Relaxed structures from a DFT study of CH2CHCH(CH2)O adsorbed on Mo(110)

They can include metastable forms and reference structures, such as a clean host or a free molecule. Learned potentials proposed many of the starting structures, and made any amorphous part.

A slab (C4H6Mo64O), relaxed in rev-vdW-DF2 with the first 32 atoms held:
75
Lattice="10.9074 0 0 -3.6358 10.2836 0 0 0 22.5" pbc="T T F"
Mo 0 0 6
Mo 2.727 0 6
Mo 5.454 0 6
Mo 8.181 0 6
Mo -0.909 2.571 6
Mo 1.818 2.571 6
Mo 4.545 2.571 6
Mo 7.272 2.571 6
Mo -1.818 5.142 6
Mo 0.909 5.142 6
Mo 3.636 5.142 6
Mo 6.363 5.142 6
Mo -2.727 7.713 6
Mo 0 7.713 6
Mo 2.727 7.713 6
Mo 5.454 7.713 6
Mo 0.909 1.285 8.226
Mo 3.636 1.285 8.226
Mo 6.363 1.285 8.226
Mo 9.089 1.285 8.226
Mo 0 3.856 8.226
Mo 2.727 3.856 8.226
Mo 5.454 3.856 8.226
Mo 8.181 3.856 8.226
Mo -0.909 6.427 8.226
Mo 1.818 6.427 8.226
Mo 4.545 6.427 8.226
Mo 7.272 6.427 8.226
Mo -1.818 8.998 8.226
Mo 0.909 8.998 8.226
Mo 3.636 8.998 8.226
Mo 6.363 8.998 8.226
Mo 6.35 5.118 10.44
Mo 2.727 7.714 10.439
Mo 2.736 0.023 10.455
Mo 5.46 0.006 10.465
Mo -0.909 2.569 10.463
Mo 1.815 2.573 10.461
Mo 4.549 2.567 10.472
Mo 7.29 2.558 10.457
Mo 3.623 5.142 10.454
Mo 9.075 5.141 10.493
Mo 0.896 5.153 10.47
Mo -2.691 7.716 10.473
Mo 0.006 7.711 10.458
Mo 5.454 7.711 10.457
Mo -3.63 10.277 10.475
Mo 4.557 10.28 10.462
Mo 0.92 1.255 12.615
Mo 3.624 1.291 12.603
Mo 6.38 1.296 12.616
Mo 9.084 1.325 12.612
Mo 0.082 3.823 12.589
Mo 5.47 3.801 12.556
Mo 2.736 3.854 12.603
Mo 1.797 6.442 12.605
Mo 7.164 6.418 12.633
Mo 4.497 6.461 12.611
Mo -1.81 9.003 12.632
Mo 0.956 9.002 12.572
Mo 3.658 8.997 12.598
Mo 6.346 8.967 12.635
Mo 8.269 3.833 12.663
Mo -0.841 6.52 12.774
O 8.552 5.595 14.051
C 5.896 6.241 14.547
C 6.952 7.261 14.651
C -1.467 7.719 14.657
H 4.874 6.644 14.776
H -1.787 8.778 14.858
C 8.33 6.754 15.021
H 6.684 8.269 15.028
H 6.059 5.287 15.068
H -0.555 7.58 15.259
H 8.4 6.308 16.032

A slab (C4H6Mo64O), relaxed in rev-vdW-DF2 with the first 32 atoms held:
75
Lattice="10.9074 0 0 -3.6358 10.2836 0 0 0 22.5" pbc="T T F"
Mo 0 0 6
Mo 2.727 0 6
Mo 5.454 0 6
Mo 8.181 0 6
Mo -0.909 2.571 6
Mo 1.818 2.571 6
Mo 4.545 2.571 6
Mo 7.272 2.571 6
Mo -1.818 5.142 6
Mo 0.909 5.142 6
Mo 3.636 5.142 6
Mo 6.363 5.142 6
Mo -2.727 7.713 6
Mo 0 7.713 6
Mo 2.727 7.713 6
Mo 5.454 7.713 6
Mo 0.909 1.285 8.226
Mo 3.636 1.285 8.226
Mo 6.363 1.285 8.226
Mo 9.089 1.285 8.226
Mo 0 3.856 8.226
Mo 2.727 3.856 8.226
Mo 5.454 3.856 8.226
Mo 8.181 3.856 8.226
Mo -0.909 6.427 8.226
Mo 1.818 6.427 8.226
Mo 4.545 6.427 8.226
Mo 7.272 6.427 8.226
Mo -1.818 8.998 8.226
Mo 0.909 8.998 8.226
Mo 3.636 8.998 8.226
Mo 6.363 8.998 8.226
Mo 2.735 0.012 10.449
Mo 6.354 5.113 10.423
Mo 2.735 7.715 10.448
Mo 1.812 2.576 10.46
Mo 4.541 2.567 10.463
Mo 7.273 2.552 10.452
Mo 9.995 2.573 10.451
Mo 3.635 5.142 10.456
Mo 9.078 5.144 10.473
Mo 0.902 5.15 10.463
Mo -2.714 7.713 10.507
Mo -0.004 7.72 10.48
Mo 5.459 7.701 10.463
Mo -3.633 10.278 10.46
Mo 1.821 10.279 10.473
Mo 4.553 10.274 10.457
Mo 0.926 1.303 12.593
Mo 3.654 1.298 12.585
Mo 6.377 1.301 12.599
Mo 9.094 1.319 12.593
Mo 8.206 3.837 12.622
Mo 0.037 3.853 12.582
Mo 2.75 3.857 12.617
Mo 5.435 3.856 12.572
Mo 1.834 6.418 12.592
Mo 4.543 6.436 12.598
Mo 7.222 6.39 12.648
Mo 0.944 9.004 12.582
Mo 3.661 8.996 12.6
Mo -0.838 6.419 12.736
Mo -1.866 9.064 12.683
Mo 6.36 9.068 12.658
O -1.193 7.864 14.27
C 8.413 5.466 14.414
C -3.145 9.172 14.616
H -1.399 5.536 14.664
H 8.056 4.5 14.848
C 7.655 6.673 14.788
H 6.659 9.074 14.819
C -2.427 7.903 15.082
H -2.834 10.071 15.173
H 6.781 6.544 15.437
H -2.086 7.947 16.137

A slab (C4H6Mo64O), relaxed in rev-vdW-DF2 with the first 32 atoms held:
75
Lattice="10.9074 0 0 -3.6358 10.2836 0 0 0 22.5" pbc="T T F"
Mo 0 0 6
Mo 2.727 0 6
Mo 5.454 0 6
Mo 8.181 0 6
Mo -0.909 2.571 6
Mo 1.818 2.571 6
Mo 4.545 2.571 6
Mo 7.272 2.571 6
Mo -1.818 5.142 6
Mo 0.909 5.142 6
Mo 3.636 5.142 6
Mo 6.363 5.142 6
Mo -2.727 7.713 6
Mo 0 7.713 6
Mo 2.727 7.713 6
Mo 5.454 7.713 6
Mo 0.909 1.285 8.226
Mo 3.636 1.285 8.226
Mo 6.363 1.285 8.226
Mo 9.089 1.285 8.226
Mo 0 3.856 8.226
Mo 2.727 3.856 8.226
Mo 5.454 3.856 8.226
Mo 8.181 3.856 8.226
Mo -0.909 6.427 8.226
Mo 1.818 6.427 8.226
Mo 4.545 6.427 8.226
Mo 7.272 6.427 8.226
Mo -1.818 8.998 8.226
Mo 0.909 8.998 8.226
Mo 3.636 8.998 8.226
Mo 6.363 8.998 8.226
Mo 5.463 0.017 10.443
Mo 6.361 5.141 10.441
Mo 2.728 7.736 10.447
Mo 8.174 7.724 10.441
Mo 8.188 -0.001 10.466
Mo 9.999 2.549 10.455
Mo 1.809 2.574 10.469
Mo 4.525 2.573 10.468
Mo 7.271 2.571 10.466
Mo -1.814 5.129 10.464
Mo 0.911 5.132 10.489
Mo 3.628 5.139 10.456
Mo 0.012 7.716 10.486
Mo 5.459 7.715 10.452
Mo -3.621 10.272 10.474
Mo -0.898 10.275 10.486
Mo 6.35 1.249 12.599
Mo 0.912 1.31 12.613
Mo 3.619 1.309 12.589
Mo 9.097 1.294 12.599
Mo 8.123 3.814 12.576
Mo 5.453 3.853 12.593
Mo -1.039 6.366 12.575
Mo 4.576 6.439 12.574
Mo 7.262 6.419 12.589
Mo 1.925 6.48 12.64
Mo 3.647 9.032 12.572
Mo 6.406 8.999 12.6
Mo 0.023 3.808 12.66
Mo 2.764 3.906 12.685
Mo 0.87 8.908 12.717
Mo -1.781 8.971 12.681
O -0.155 5.367 14.184
C 2.24 5.345 14.597
C 0.99 7.532 14.603
C -0.246 8.394 14.628
H -1.186 7.838 14.845
H 2.186 4.254 14.857
C 0.9 6.009 14.943
H 3.062 5.771 15.193
H 1.794 7.943 15.231
H -0.181 9.248 15.317
H 0.622 5.89 16.012

A slab (C4H6Mo64O), relaxed in rev-vdW-DF2 with the first 32 atoms held:
75
Lattice="10.9074 0 0 -3.6358 10.2836 0 0 0 22.5" pbc="T T F"
Mo 0 0 6
Mo 2.727 0 6
Mo 5.454 0 6
Mo 8.181 0 6
Mo -0.909 2.571 6
Mo 1.818 2.571 6
Mo 4.545 2.571 6
Mo 7.272 2.571 6
Mo -1.818 5.142 6
Mo 0.909 5.142 6
Mo 3.636 5.142 6
Mo 6.363 5.142 6
Mo -2.727 7.713 6
Mo 0 7.713 6
Mo 2.727 7.713 6
Mo 5.454 7.713 6
Mo 0.909 1.285 8.226
Mo 3.636 1.285 8.226
Mo 6.363 1.285 8.226
Mo 9.089 1.285 8.226
Mo 0 3.856 8.226
Mo 2.727 3.856 8.226
Mo 5.454 3.856 8.226
Mo 8.181 3.856 8.226
Mo -0.909 6.427 8.226
Mo 1.818 6.427 8.226
Mo 4.545 6.427 8.226
Mo 7.272 6.427 8.226
Mo -1.818 8.998 8.226
Mo 0.909 8.998 8.226
Mo 3.636 8.998 8.226
Mo 6.363 8.998 8.226
Mo 2.729 0.024 10.446
Mo 8.173 0.011 10.44
Mo 1.826 2.587 10.444
Mo 2.724 7.712 10.441
Mo 0.012 0.003 10.487
Mo 5.458 0.002 10.452
Mo -0.898 2.562 10.487
Mo 4.551 2.57 10.466
Mo 7.286 2.56 10.473
Mo 0.889 5.144 10.468
Mo 3.634 5.141 10.466
Mo 6.363 5.12 10.455
Mo 9.08 5.145 10.468
Mo -0.008 7.709 10.456
Mo 5.457 7.7 10.464
Mo 8.183 7.703 10.49
Mo 3.646 1.317 12.573
Mo 6.405 1.286 12.6
Mo 2.712 3.819 12.599
Mo -0.019 3.88 12.589
Mo 5.459 3.863 12.599
Mo 8.181 3.879 12.612
Mo 1.814 6.423 12.592
Mo 4.484 6.384 12.576
Mo 6.23 8.936 12.577
Mo -1.71 9.05 12.642
Mo 0.939 9.01 12.574
Mo 3.626 8.989 12.588
Mo 0.869 1.192 12.718
Mo 9.125 1.257 12.68
Mo 7.291 6.375 12.659
Mo -0.874 6.476 12.685
O 7.098 7.931 14.188
C 10.65 0.671 14.623
C -1.413 7.901 14.596
C -2.655 10.092 14.599
H 9.713 0.109 14.841
H -1.472 6.809 14.853
C -2.751 8.57 14.942
H 1.783 0.219 15.231
H -0.592 8.323 15.197
H -0.195 1.521 15.315
H 7.88 8.454 16.012

A slab (C4H6Mo64O), relaxed in rev-vdW-DF2 with the first 32 atoms held:
75
Lattice="10.9074 0 0 -3.6358 10.2836 0 0 0 22.5" pbc="T T F"
Mo 0 0 6
Mo 2.727 0 6
Mo 5.454 0 6
Mo 8.181 0 6
Mo -0.909 2.571 6
Mo 1.818 2.571 6
Mo 4.545 2.571 6
Mo 7.272 2.571 6
Mo -1.818 5.142 6
Mo 0.909 5.142 6
Mo 3.636 5.142 6
Mo 6.363 5.142 6
Mo -2.727 7.713 6
Mo 0 7.713 6
Mo 2.727 7.713 6
Mo 5.454 7.713 6
Mo 0.909 1.285 8.226
Mo 3.636 1.285 8.226
Mo 6.363 1.285 8.226
Mo 9.089 1.285 8.226
Mo 0 3.856 8.226
Mo 2.727 3.856 8.226
Mo 5.454 3.856 8.226
Mo 8.181 3.856 8.226
Mo -0.909 6.427 8.226
Mo 1.818 6.427 8.226
Mo 4.545 6.427 8.226
Mo 7.272 6.427 8.226
Mo -1.818 8.998 8.226
Mo 0.909 8.998 8.226
Mo 3.636 8.998 8.226
Mo 6.363 8.998 8.226
Mo 0.896 5.145 10.441
Mo 2.727 7.715 10.441
Mo -0.93 10.274 10.446
Mo 7.259 10.27 10.444
Mo 5.454 0.009 10.456
Mo 8.172 0.018 10.468
Mo -0.897 2.564 10.486
Mo 1.819 2.558 10.487
Mo 4.554 2.572 10.489
Mo 7.266 2.578 10.468
Mo -1.803 5.132 10.473
Mo 3.649 5.143 10.464
Mo 6.383 5.149 10.455
Mo -2.724 7.707 10.466
Mo -0.001 7.707 10.452
Mo 5.454 7.714 10.466
Mo 3.623 1.167 12.641
Mo 9.062 1.294 12.588
Mo 8.159 3.847 12.612
Mo 2.742 4 12.577
Mo -0.896 6.386 12.6
Mo 1.823 6.44 12.588
Mo 7.267 6.419 12.599
Mo 4.565 6.498 12.576
Mo -1.845 8.978 12.572
Mo 0.908 8.965 12.574
Mo 3.638 9.002 12.592
Mo 6.393 9.024 12.599
Mo 6.328 1.235 12.685
Mo 0.982 1.353 12.717
Mo 0.038 3.832 12.68
Mo 5.508 3.853 12.659
O 3.978 3.513 14.188
C 4.802 1.263 14.596
C 2.323 1.705 14.6
C 1.097 2.583 14.624
H 1.309 3.654 14.842
H 5.811 1.683 14.853
C 3.726 2.302 14.942
H 4.678 0.348 15.195
H 2.203 0.811 15.231
H 0.316 2.239 15.315
H 3.742 2.601 16.012
